Computed properties of SrNiCu4 (P-6m2)

This crystal was derived from SrPdCu4 (P-6m2; itself a constructed crystal) by replacing Pd by Ni.

Structure relaxed by r2SCAN in the program VASP. Also run on that structure: RPA@r2SCAN (VASP). Relaxed separately: the machine-learned potential PET-OMat-S and GAM (VASP).

Computing times, on virtual CPUs of a shared Intel Xeon server
Method | k-points | One run
r2SCAN (VASP) | 8×8×9 | not given
r2SCAN (GPAW) | 8×8×9 | 2.3 min on 6 CPUs
GAM (VASP) | 8×8×9 | not given
RPA@r2SCAN (VASP) | n/a | not given
PET-OMat-S | n/a | under 1 s on 1 CPU
One run is the wall time to compute the 6-atom cell from scratch, at fixed geometry with those k-points, plus any analysis of its bands, orbitals and charges, which differs between methods. The RPA's time for a cell covers about twenty starts of its program, on the primitive cell and several k-meshes, which count as one run.

The properties listed below are for a state with no moment on Ni. The RPA's numerical error is about 5 meV per atom in a crystal with a clear gap and 15 in one without, or at times three times that, so it doesn't resolve smaller differences. Its formation energies count from magnetic elements whose own energies can be 0.1 to 0.2 eV per atom off. GAM is a nonseparable gradient functional of the Minnesota family, made for molecules, including those with transition metals. The density of states is a broadened average over interpolated bands, and can be 20% or more from the value at the Fermi level itself.

The crystal is hexagonal (P-6m2). Its primitive cell in extended XYZ format, in Å:
6
Lattice="2.5784 -4.4659 0 2.5784 4.4659 0 0 0 3.9737" pbc="T T T"
Cu 2.578 -1.489 0
Cu 2.578 0.013 1.987
Cu 1.3 2.227 1.987
Cu 3.857 2.227 1.987
Sr 0 0 0
Ni 2.578 1.489 0

At 0 K, PET-OMat-S finds no imaginary vibration in a supercell of 48 atoms.

Method | Formation energy (eV/atom) | Volume per atom (Å³) | Bulk modulus (GPa) | Density of states at E_F (states/eV per atom)
r2SCAN | −0.049 | 15.25 | n/a | 0.32
RPA@r2SCAN | −0.068 | n/a | n/a | n/a
PET-OMat-S | −0.077 | 15.61 | 89 | n/a
GAM | 0.108 | 16.75 | n/a | 0.36

It has no band gap in r2SCAN, and the states at the Fermi level are mainly Cu d and Ni d.